Relaxed surfaces of HfTiTlKTe4 (P2/m)

Miller indices refer to the conventional cell with roughly a = 7.1 Å, b = 4.1 Å, c = 8.4 Å, beta = 106.3°. A slab's termination, or an adsorbate's site, needn't be the most stable one. Unless it was free, the lattice is the bulk crystal's, which may come from another functional.

A (111) slab (8 Hf, 8 K, 32 Te, 8 Ti and 8 Tl atoms), relaxed in r2SCAN:
64
Lattice="9.521 0 0 0.033 16.7559 0 0 0 25.3769" pbc="T T F"
Te 7.649 6.345 7.56
Te 7.666 14.722 7.559
K 4.707 0.055 7.692
Te 7.588 2.129 7.727
K 4.724 8.433 7.691
Te 7.605 10.506 7.727
Tl 4.714 4.166 8.035
Tl 4.723 12.543 8.037
Te 1.857 2.126 8.132
Te 1.874 10.504 8.133
Te 1.952 6.315 8.177
Te 1.968 14.693 8.177
Hf 9.414 0.018 8.426
Ti 9.445 4.265 8.433
Hf 9.432 8.395 8.427
Ti 9.461 12.642 8.433
Tl 6.659 1.996 10.852
K 6.545 6.264 10.895
Tl 6.675 10.374 10.851
K 6.562 14.641 10.894
Hf 1.863 6.139 11.047
Hf 1.88 14.516 11.048
Ti 1.809 2.045 11.076
Ti 1.826 10.423 11.076
Te 9.295 4.154 11.174
Te 9.321 8.32 11.163
Te 9.31 12.532 11.173
Te 9.337 16.698 11.162
Te 3.852 4.099 11.306
Te 3.791 8.326 11.326
Te 3.869 12.476 11.306
Te 3.807 16.704 11.325
Te 1.789 2.115 14.051
Te 1.728 6.342 14.071
Te 1.806 10.493 14.052
Te 1.744 14.72 14.071
Te 5.78 2.121 14.213
Te 5.807 6.287 14.203
Te 5.797 10.499 14.215
Te 5.824 14.665 14.203
Ti 3.754 0.018 14.301
Hf 3.717 4.302 14.33
Ti 3.771 8.396 14.301
Hf 3.733 12.681 14.329
Tl 8.426 0.067 14.526
K 8.556 4.177 14.482
Tl 8.442 8.445 14.525
K 8.572 12.556 14.483
Hf 5.669 2.046 16.95
Ti 5.656 6.176 16.944
Ti 5.673 14.555 16.944
Hf 5.687 10.423 16.951
Te 3.628 4.126 17.2
Te 3.723 8.315 17.244
Te 3.645 12.504 17.2
Te 3.739 16.693 17.244
Tl 0.866 6.275 17.342
Tl 0.89 14.654 17.34
Te 7.513 8.312 17.65
Te 7.529 16.691 17.649
K 0.857 2.008 17.686
K 0.873 10.386 17.685
Te 7.452 4.097 17.817
Te 7.468 12.475 17.818

A (001) slab (4 Hf, 4 K, 16 Te, 4 Ti and 4 Tl atoms), relaxed in r2SCAN:
32
Lattice="7.2516 0 0 0 8.3916 0 0 0 31.9365" pbc="T T F"
K 1.201 2.034 8.041
Tl 4.974 4.361 8.315
Te 3.708 2.047 10.22
Te 3.612 6.391 10.197
Te 7.225 8.309 10.216
Te 0.09 4.194 10.322
Hf 2.704 4.228 11.81
Hf 2.24 0.014 11.926
Ti 6.119 2.04 11.863
Ti 6.009 6.273 11.873
Te 1.258 2.18 13.496
Te 4.943 4.158 13.532
Te 1.227 6.236 13.484
Te 4.811 8.378 13.451
Tl 0.023 0.017 15.762
K 3.677 2.072 15.983
K 3.671 6.268 15.953
Tl 0.073 4.213 16.175
Te 6.09 6.375 18.441
Te 2.405 8.353 18.405
Te 6.121 2.04 18.452
Te 2.537 4.182 18.485
Hf 5.108 4.21 20.011
Hf 4.644 0.032 20.126
Ti 1.339 2.077 20.063
Ti 1.229 6.236 20.074
Te 0.006 8.39 21.615
Te 3.736 2.196 21.74
Te 0.123 4.113 21.72
Te 3.64 6.243 21.717
Tl 2.374 0.165 23.621
K 6.148 6.23 23.895

A (011) slab (4 Hf, 4 K, 16 Te, 4 Ti and 4 Tl atoms, net moment 1.7 μB), relaxed in r2SCAN with the first 14 atoms held:
32
Lattice="7.2516 0 0 -2.4493 9.2005 0 0 0 30.1126" pbc="T T F"
Ti 3.626 2.87 12.261
Tl 2.401 7.47 12.261
Te 6.044 1.412 13.008
Te 4.825 5.262 13.394
Hf 0 3.828 14.13
K -1.223 8.427 14.128
Te 2.427 2.393 14.864
Te 1.213 6.241 15.248
Tl 4.85 0.183 15.995
Ti 3.626 4.784 15.995
Te 6.039 3.326 16.742
Te 4.825 7.175 17.125
K 1.223 1.14 17.862
Hf 0 5.739 17.86
Te 1.513 1.872 7.887
Tl 2.284 4.815 8.392
K -0.878 7.08 9.256
Te 3.285 8.771 9.267
Ti 3.772 1.438 9.399
Te 5.049 3.812 9.738
Hf -0.173 1.88 10.304
Te 2.285 0.461 11.385
Te 1.214 4.324 11.499
Te 2.45 4.331 18.57
Te 1.409 8.241 18.802
Ti 3.708 6.663 19.783
Te 5.856 4.723 20.325
Hf -0.04 7.033 20.838
Te -1.999 8.959 21.15
K 1.506 3.161 21.694
Tl 4.701 0.433 21.755
Te 2.167 6.502 22.412

A (10-1) slab (4 Hf, 4 K, 16 Te, 4 Ti and 4 Tl atoms, net moment 0.4 μB), relaxed in r2SCAN with the first 16 atoms held:
32
Lattice="8.3916 0 0 4.1958 9.4925 0 0 0 25.3791" pbc="T T F"
Te 4.194 0.163 10.906
Te 8.393 0.163 10.906
K 2.098 2.913 11.123
K 6.294 2.911 11.127
Ti 6.294 7.658 11.125
Ti 10.489 7.658 11.125
Te 4.197 5.661 11.344
Te 8.39 5.661 11.344
Te 6.294 7.85 14.035
Te 10.489 7.848 14.041
Tl 4.196 1.078 14.253
Tl 8.392 1.078 14.253
Hf 4.198 5.824 14.253
Hf 8.389 5.824 14.253
Te 2.098 3.8 14.465
Te 6.294 3.798 14.47
Te 2.098 1.829 7.513
Te 6.294 1.827 7.51
Te 6.294 7.456 8.029
Te 10.489 7.453 8.039
Tl 4.198 4.746 8.052
Tl 8.389 4.746 8.052
Hf 4.196 9.458 8.219
Hf 8.391 9.458 8.219
Ti 2.098 3.945 17.153
Ti 6.294 3.872 17.162
Te 4.223 5.914 17.187
Te 8.365 5.914 17.187
Te 4.202 2.022 17.575
Te 8.386 2.022 17.575
K 6.294 8.729 17.575
K 10.489 8.708 17.59
